Relaxed surfaces of AgCa5Ba2W8O32 (P1)

Miller indices refer to the conventional cell with roughly a = 7.5 Å, b = 7.5 Å, c = 11.6 Å, alpha = 89.5°, beta = 88.5°, gamma = 90.0°. A slab's termination, or an adsorbate's site, needn't be the most stable one. Unless it was free, the lattice is the bulk crystal's, which may come from another functional.

A (001) slab (1 Ag, 2 Ba, 5 Ca, 32 O and 8 W atoms, net moment 1 μB), relaxed in r2SCAN+rVV10+U with the first 20 atoms held:
48
Lattice="0.0274 7.5136 0 -7.5479 0 0 0 0 26.3114" pbc="T T F"
W -7.326 3.539 10.367
Ca -3.608 3.487 10.387
W -3.582 7.269 10.396
Ag -7.365 7.027 10.523
O -1.274 3.691 11.325
O -5.893 3.213 11.406
O -2.155 6.992 11.457
O -5.011 7.411 11.451
O -0.132 1.119 11.975
O -3.258 1.876 12.186
O -3.883 4.93 12.21
O -7.022 5.576 12.232
W -1.681 1.419 12.934
W -5.436 5.245 13.069
Ca -5.468 1.508 13.198
Ca -1.677 5.23 13.211
O -1.256 2.815 13.936
O -1.954 0.074 14.052
O -5.716 3.841 14.111
O -5.121 6.636 14.113
O -7.03 1.828 6.726
O -3.245 5.647 6.714
O -4.171 1.578 6.795
O -0.359 5.336 6.755
Ca -5.534 5.487 7.744
W -1.819 5.453 7.731
W -5.624 1.705 7.777
Ca -1.786 1.656 7.765
O -5.781 0.106 8.636
O -2.035 3.844 8.568
O -5.366 3.315 8.666
O -1.599 7.009 8.674
O -0.062 2.108 9.352
O -3.417 1.307 9.494
O -7.147 5.146 9.485
O -3.866 5.756 9.458
O -6.848 1.073 14.988
O -4.059 1.845 15.017
O -3.067 4.778 15.144
O -0.22 5.626 15.138
W -3.741 3.325 15.984
W -7.16 7.115 15.963
Ba -0.007 3.25 16.244
Ba -3.354 7.172 16.263
O -5.119 3.722 17.009
O -5.794 6.754 17.014
O -0.912 0.134 17.064
O -2.48 2.791 17.095

A (001) slab (1 Ag, 2 Ba, 5 Ca, 32 O and 8 W atoms, net moment 1 μB), relaxed in r2SCAN+rVV10+U with the first 16 atoms held:
48
Lattice="0.0274 7.5136 0 -7.5479 0 0 0 0 26.3114" pbc="T T F"
O -7.03 1.828 6.727
O -3.245 5.647 6.715
O -4.171 1.578 6.797
O -0.359 5.336 6.757
Ca -5.534 5.487 7.745
W -1.819 5.453 7.732
W -5.624 1.705 7.779
Ca -1.786 1.656 7.767
O -5.781 0.106 8.638
O -2.035 3.844 8.57
O -5.366 3.315 8.668
O -1.599 7.009 8.676
O -0.062 2.108 9.354
O -3.417 1.307 9.495
O -7.147 5.146 9.486
O -3.866 5.756 9.46
W -7.313 3.536 10.366
Ca -3.601 3.517 10.384
W -3.57 7.266 10.397
Ag -7.38 7.027 10.536
O -1.254 3.731 11.325
O -5.885 3.218 11.414
O -2.147 6.95 11.448
O -4.997 7.402 11.456
O -0.157 1.142 11.973
O -3.209 1.853 12.138
O -3.903 4.931 12.291
O -6.984 5.563 12.315
W -1.673 1.427 12.963
Ca -5.458 1.52 13.112
W -5.432 5.233 13.184
Ca -1.673 5.231 13.249
O -1.332 2.86 13.957
O -1.925 0.041 14.05
O -5.663 3.805 14.227
O -5.179 6.634 14.249
O -6.867 1.098 14.887
O -4.044 1.815 14.945
O -3.1 4.783 15.192
O -0.193 5.623 15.198
W -3.814 3.294 15.948
W -7.072 7.148 15.918
Ba -0.079 3.2 16.277
Ba -3.264 7.215 16.301
O -0.803 0.227 17.016
O -5.187 3.628 17.004
O -5.713 6.864 17.003
O -2.568 2.719 17.061

A (001) slab (1 Ag, 2 Ba, 5 Ca, 32 O and 8 W atoms, net moment 1 μB), relaxed in r2SCAN+rVV10+U with the first 15 atoms held:
48
Lattice="0.0274 7.5136 0 -7.5479 0 0 0 0 26.3114" pbc="T T F"
O -0.912 0.134 6.746
O -2.48 2.791 6.715
O -5.119 3.722 6.801
O -5.794 6.754 6.796
Ba -3.354 7.172 7.547
Ba -0.007 3.25 7.566
W -3.741 3.325 7.826
W -7.16 7.115 7.846
O -3.067 4.778 8.666
O -0.22 5.626 8.671
O -6.848 1.073 8.822
O -4.059 1.845 8.793
O -5.716 3.841 9.699
O -5.121 6.636 9.697
O -1.954 0.074 9.758
O -1.312 2.857 9.865
Ca -1.682 5.237 10.619
Ca -5.467 1.511 10.683
W -5.437 5.245 10.746
W -1.688 1.439 10.867
O -3.894 4.916 11.611
O -7.013 5.605 11.578
O -3.235 1.887 11.662
O -0.158 1.125 11.827
O -5.908 3.224 12.435
O -2.174 6.977 12.387
O -4.998 7.41 12.41
O -1.253 3.706 12.528
Ag -7.392 7.034 13.303
W -7.321 3.522 13.503
Ca -3.611 3.497 13.47
W -3.578 7.252 13.472
O -3.432 1.307 14.355
O -7.166 5.15 14.357
O -3.883 5.73 14.399
O -0.078 2.065 14.488
O -5.796 0.092 15.224
O -5.422 3.309 15.157
O -1.637 7.002 15.156
O -2.035 3.831 15.285
Ca -1.807 1.645 16.079
W -5.662 1.7 16.064
W -1.833 5.447 16.111
Ca -5.557 5.479 16.101
O -4.207 1.604 17.045
O -7.066 1.819 17.119
O -0.371 5.352 17.085
O -3.254 5.636 17.135

A (001) slab with H added as an adsorbate (1 Ag, 2 Ba, 5 Ca, 1 H, 32 O and 8 W atoms), relaxed in r2SCAN+rVV10+U with the first 15 atoms held:
49
Lattice="0.0274 7.5136 0 -7.5479 0 0 0 0 26.3114" pbc="T T F"
O -0.912 0.134 6.746
O -2.48 2.791 6.715
O -5.119 3.722 6.801
O -5.794 6.754 6.796
Ba -3.354 7.172 7.547
Ba -0.007 3.25 7.566
W -3.741 3.325 7.826
W -7.16 7.115 7.846
O -3.067 4.778 8.666
O -0.22 5.626 8.671
O -6.848 1.073 8.822
O -4.059 1.845 8.793
O -5.716 3.841 9.699
O -5.121 6.636 9.697
O -1.954 0.074 9.758
O -1.458 2.92 9.757
Ca -1.65 5.241 10.617
Ca -5.473 1.486 10.672
W -1.701 1.497 10.791
W -5.424 5.238 10.751
O -6.978 5.501 11.607
O -0.153 1.306 11.671
O -3.241 1.755 11.72
O -3.893 4.93 11.684
O -2.013 6.896 12.423
O -4.983 7.334 12.432
O -5.869 3.133 12.519
O -1.342 3.647 12.504
Ag -7.242 7.157 13.321
Ca -3.615 3.336 13.417
W -3.488 7.151 13.379
W -7.396 3.363 13.456
O -3.313 1.074 14.426
O -0.15 1.941 14.494
O -7.269 4.807 14.526
O -3.608 5.709 14.498
O -5.227 3.038 15.251
O -2.238 3.605 15.346
O -5.857 7.388 15.434
H -0.32 6.946 15.542
O -1.296 6.916 15.633
Ca -5.478 5.209 16.005
W -5.533 1.502 16.2
Ca -1.767 1.605 16.238
W -1.958 5.157 16.207
O -4.071 1.336 17.172
O -6.934 1.778 17.225
O -3.386 5.386 17.195
O -0.647 4.795 17.277

A (001) slab with H added as an adsorbate (1 Ag, 2 Ba, 5 Ca, 1 H, 32 O and 8 W atoms), relaxed in r2SCAN+rVV10+U with the first 16 atoms held:
49
Lattice="0.0274 7.5136 0 -7.5479 0 0 0 0 26.3114" pbc="T T F"
O -7.03 1.828 6.727
O -3.245 5.647 6.715
O -4.171 1.578 6.797
O -0.359 5.336 6.757
Ca -5.534 5.487 7.745
W -1.819 5.453 7.732
W -5.624 1.705 7.779
Ca -1.786 1.656 7.767
O -5.781 0.106 8.638
O -2.035 3.844 8.57
O -5.366 3.315 8.668
O -1.599 7.009 8.676
O -0.062 2.108 9.354
O -3.417 1.307 9.495
O -7.147 5.146 9.486
O -3.866 5.756 9.46
W -7.333 3.587 10.334
Ca -3.611 3.552 10.338
Ag -7.357 7.289 10.404
W -3.572 7.274 10.39
O -1.264 3.848 11.325
O -5.893 3.409 11.455
O -2.157 7.021 11.458
O -4.945 7.422 11.531
O -0.198 1.381 12.085
O -3.245 1.988 12.142
O -3.911 4.979 12.437
O -6.964 5.688 12.557
W -1.729 1.522 12.982
Ca -5.497 1.641 12.956
Ca -1.678 5.308 13.113
W -5.45 5.196 13.318
O -1.96 0.064 14.016
O -1.457 2.921 14.07
O -5.742 3.73 14.299
O -5.229 6.461 14.648
O -6.907 1.024 14.769
O -4.138 1.708 14.982
O -3.132 4.66 15.436
O -0.294 5.758 15.417
W -6.818 7.149 15.856
W -3.869 3.129 16.05
Ba -0.162 3.143 16.253
Ba -2.891 7.18 16.279
O -0.295 0.353 17.143
O -2.625 2.429 17.121
O -5.266 3.42 17.102
O -5.385 6.924 17.196
H -5.717 7.2 18.057

A (001) slab with H added as an adsorbate (1 Ag, 2 Ba, 5 Ca, 1 H, 32 O and 8 W atoms), relaxed in r2SCAN+rVV10+U with the first 15 atoms held:
49
Lattice="0.0274 7.5136 0 -7.5479 0 0 0 0 26.3114" pbc="T T F"
O -0.912 0.134 6.746
O -2.48 2.791 6.715
O -5.119 3.722 6.801
O -5.794 6.754 6.796
Ba -3.354 7.172 7.547
Ba -0.007 3.25 7.566
W -3.741 3.325 7.826
W -7.16 7.115 7.846
O -3.067 4.778 8.666
O -0.22 5.626 8.671
O -6.848 1.073 8.822
O -4.059 1.845 8.793
O -5.716 3.841 9.699
O -5.121 6.636 9.697
O -1.954 0.074 9.758
O -1.415 2.913 9.783
Ca -1.672 5.244 10.616
Ca -5.464 1.465 10.668
W -5.43 5.236 10.748
W -1.711 1.494 10.809
O -3.899 4.893 11.647
O -6.995 5.433 11.621
O -3.253 1.819 11.676
O -0.202 1.316 11.79
O -2.146 6.873 12.409
O -5.032 7.329 12.399
O -5.807 3.082 12.485
O -1.34 3.627 12.544
W -7.333 3.334 13.386
Ag -7.4 7.028 13.399
W -3.592 7.111 13.416
Ca -3.596 3.391 13.451
O -3.429 1.118 14.379
O -7.074 4.755 14.402
O -3.887 5.627 14.416
O -7.406 1.952 14.606
O -2.085 3.677 15.347
O -1.551 6.815 15.279
O -5.838 7.418 15.356
O -5.141 3.082 15.473
Ca -1.78 1.488 15.966
W -5.823 1.531 16.087
Ca -5.557 5.268 16.083
W -1.852 5.28 16.192
O -4.251 1.226 17.204
O -7.151 1.674 17.214
O -0.397 5.112 17.17
O -3.293 5.548 17.201
H -4.219 0.419 17.732

A (001) slab with H added as an adsorbate (1 Ag, 2 Ba, 5 Ca, 1 H, 32 O and 8 W atoms), relaxed in r2SCAN+rVV10+U with the first 15 atoms held:
49
Lattice="0.0274 7.5136 0 -7.5479 0 0 0 0 26.3114" pbc="T T F"
O -0.912 0.134 6.746
O -2.48 2.791 6.715
O -5.119 3.722 6.801
O -5.794 6.754 6.796
Ba -3.354 7.172 7.547
Ba -0.007 3.25 7.566
W -3.741 3.325 7.826
W -7.16 7.115 7.846
O -3.067 4.778 8.666
O -0.22 5.626 8.671
O -6.848 1.073 8.822
O -4.059 1.845 8.793
O -5.716 3.841 9.699
O -5.121 6.636 9.697
O -1.954 0.074 9.758
O -1.442 2.918 9.75
Ca -1.651 5.255 10.608
Ca -5.474 1.469 10.673
W -1.694 1.5 10.787
W -5.431 5.237 10.752
O -6.978 5.513 11.615
O -0.164 1.284 11.695
O -3.238 1.753 11.706
O -3.898 4.957 11.69
O -5.835 3.134 12.449
O -2.046 6.877 12.438
O -1.336 3.657 12.456
O -5 7.355 12.485
W -7.36 3.404 13.378
Ca -3.59 3.361 13.383
W -3.497 7.169 13.407
Ag -7.318 7.169 13.492
O -3.259 1.125 14.392
O -7.171 4.854 14.41
O -0.071 2.014 14.471
O -3.627 5.717 14.551
O -5.152 3.168 15.218
O -2.156 3.681 15.295
O -5.755 0.072 15.48
O -1.438 6.84 15.658
Ca -5.559 5.368 15.949
Ca -1.714 1.549 16.09
W -5.509 1.701 16.228
W -2.068 5.248 16.166
O -4.058 1.558 17.213
O -6.954 2.099 17.21
O -3.456 5.381 17.218
O -0.55 4.802 17.253
H -0.294 3.877 17.443

A (001) slab with H added as an adsorbate (1 Ag, 2 Ba, 5 Ca, 1 H, 32 O and 8 W atoms), relaxed in r2SCAN+rVV10+U with the first 15 atoms held:
49
Lattice="0.0274 7.5136 0 -7.5479 0 0 0 0 26.3114" pbc="T T F"
O -0.912 0.134 6.746
O -2.48 2.791 6.715
O -5.119 3.722 6.801
O -5.794 6.754 6.796
Ba -3.354 7.172 7.547
Ba -0.007 3.25 7.566
W -3.741 3.325 7.826
W -7.16 7.115 7.846
O -3.067 4.778 8.666
O -0.22 5.626 8.671
O -6.848 1.073 8.822
O -4.059 1.845 8.793
O -5.716 3.841 9.699
O -5.121 6.636 9.697
O -1.954 0.074 9.758
O -1.399 2.924 9.772
Ca -1.667 5.268 10.601
Ca -5.458 1.482 10.697
W -5.403 5.231 10.742
W -1.697 1.501 10.797
O -3.889 4.878 11.638
O -0.183 1.275 11.732
O -3.214 1.881 11.695
O -6.944 5.44 11.656
O -2.156 6.924 12.41
O -1.242 3.755 12.493
O -4.985 7.439 12.51
O -5.849 3.091 12.577
Ag -7.4 7.036 13.326
Ca -3.462 3.445 13.497
W -7.315 3.541 13.469
W -3.521 7.232 13.506
O -3.123 1.226 14.437
H -6.677 1.28 14.372
O -6.851 4.958 14.425
O -3.661 5.685 14.43
O -7.371 1.952 14.553
O -1.561 3.713 15.13
O -5.388 0.113 15.363
O -1.24 6.887 15.386
O -4.861 3.182 15.46
Ca -1.491 1.515 16.167
W -1.43 5.263 16.154
Ca -5.236 5.368 16.151
W -5.016 1.606 16.355
O -2.883 5.294 17.14
O 0.004 5.081 17.155
O -3.532 1.369 17.296
O -6.426 1.752 17.375

A (001) slab with H added as an adsorbate (1 Ag, 2 Ba, 5 Ca, 1 H, 32 O and 8 W atoms), relaxed in r2SCAN+rVV10+U with the first 15 atoms held:
49
Lattice="0.0274 7.5136 0 -7.5479 0 0 0 0 26.3114" pbc="T T F"
O -0.912 0.134 6.746
O -2.48 2.791 6.715
O -5.119 3.722 6.801
O -5.794 6.754 6.796
Ba -3.354 7.172 7.547
Ba -0.007 3.25 7.566
W -3.741 3.325 7.826
W -7.16 7.115 7.846
O -3.067 4.778 8.666
O -0.22 5.626 8.671
O -6.848 1.073 8.822
O -4.059 1.845 8.793
O -5.716 3.841 9.699
O -5.121 6.636 9.697
O -1.954 0.074 9.758
O -1.444 2.91 9.77
Ca -1.629 5.25 10.617
Ca -5.457 1.468 10.666
W -5.416 5.235 10.748
W -1.677 1.487 10.806
O -3.856 4.946 11.637
O -6.957 5.494 11.63
O -0.137 1.252 11.685
O -3.195 1.735 11.776
O -5.775 3.116 12.448
O -5.028 7.352 12.419
O -1.266 3.633 12.465
O -2.066 6.867 12.491
W -7.292 3.349 13.389
Ca -3.511 3.419 13.38
W -3.569 7.116 13.397
Ag -7.301 7.073 13.497
O -7.465 1.907 14.437
O -3.845 5.647 14.377
O -7.021 4.753 14.462
O -3.473 1.039 14.557
O -1.948 3.598 15.211
O -4.944 3.086 15.279
O -1.33 6.68 15.512
O -5.64 7.445 15.68
Ca -1.552 1.386 15.951
Ca -5.381 5.222 16.084
W -5.048 1.533 16.174
W -1.587 5.046 16.242
O -3.652 1.399 17.215
O -0.141 4.618 17.213
O -3.043 5.185 17.221
O -6.542 2.003 17.268
H -6.839 2.93 17.404

A (001) slab with H added as an adsorbate (1 Ag, 2 Ba, 5 Ca, 1 H, 32 O and 8 W atoms), relaxed in r2SCAN+rVV10+U with the first 15 atoms held:
49
Lattice="0.0274 7.5136 0 -7.5479 0 0 0 0 26.3114" pbc="T T F"
O -0.912 0.134 6.746
O -2.48 2.791 6.715
O -5.119 3.722 6.801
O -5.794 6.754 6.796
Ba -3.354 7.172 7.547
Ba -0.007 3.25 7.566
W -3.741 3.325 7.826
W -7.16 7.115 7.846
O -3.067 4.778 8.666
O -0.22 5.626 8.671
O -6.848 1.073 8.822
O -4.059 1.845 8.793
O -5.716 3.841 9.699
O -5.121 6.636 9.697
O -1.954 0.074 9.758
O -1.417 2.915 9.783
Ca -1.673 5.242 10.619
Ca -5.462 1.467 10.668
W -5.427 5.234 10.748
W -1.713 1.495 10.808
O -3.895 4.889 11.642
O -6.991 5.423 11.627
O -3.254 1.823 11.671
O -0.201 1.329 11.789
O -2.146 6.882 12.404
O -5.022 7.326 12.394
O -5.797 3.074 12.491
O -1.355 3.634 12.556
W -7.335 3.333 13.376
Ag -7.394 7.035 13.387
W -3.586 7.12 13.419
Ca -3.602 3.396 13.454
O -3.436 1.137 14.374
O -7.077 4.747 14.402
O -3.889 5.632 14.418
O -7.423 1.972 14.605
O -1.578 6.837 15.225
O -5.857 7.421 15.298
O -2.144 3.708 15.405
O -5.144 3.075 15.537
Ca -1.765 1.515 15.963
W -5.797 1.496 16.106
Ca -5.6 5.273 16.075
W -1.923 5.342 16.186
O -4.251 1.073 17.19
O -7.144 1.637 17.211
O -0.477 5.196 17.174
O -3.364 5.708 17.184
H -4.085 0.137 17.416

A (001) slab (1 Ag, 2 Ba, 5 Ca, 32 O and 8 W atoms, net moment 1 μB), relaxed in r2SCAN+rVV10+U with the first 15 atoms held:
48
Lattice="0.0274 7.5136 0 -7.5479 0 0 0 0 26.3114" pbc="T T F"
O -0.912 0.134 6.746
O -2.48 2.791 6.715
O -5.119 3.722 6.801
O -5.794 6.754 6.796
Ba -3.354 7.172 7.547
Ba -0.007 3.25 7.566
W -3.741 3.325 7.826
W -7.16 7.115 7.846
O -3.067 4.778 8.666
O -0.22 5.626 8.671
O -6.848 1.073 8.822
O -4.059 1.845 8.793
O -5.716 3.841 9.699
O -5.121 6.636 9.697
O -1.954 0.074 9.758
O -1.403 2.883 9.823
Ca -1.638 5.264 10.617
Ca -5.467 1.523 10.664
W -1.685 1.456 10.844
W -5.416 5.237 10.751
O -3.863 4.97 11.628
O -0.139 1.244 11.745
O -3.231 1.818 11.737
O -6.943 5.55 11.665
O -2.116 6.997 12.321
O -5.77 3.21 12.433
O -1.247 3.72 12.519
O -5.076 7.483 12.503
W -7.248 3.509 13.407
W -3.489 7.301 13.398
Ca -3.454 3.494 13.454
Ag -6.992 7.257 13.562
O -3.635 5.787 14.341
O -3.167 1.235 14.417
O -6.963 4.959 14.444
O -7.388 2.079 14.459
O -1.068 7.005 14.994
O -5.494 0.07 15.305
O -4.949 3.254 15.312
O -1.763 3.819 15.341
W -1.289 5.451 16.007
Ca -1.498 1.616 16.079
Ca -5.199 5.423 16.089
W -5.265 1.675 16.175
O -2.675 5.874 16.993
O -7.434 5.333 17.066
O -3.844 1.485 17.189
O -6.714 1.851 17.157
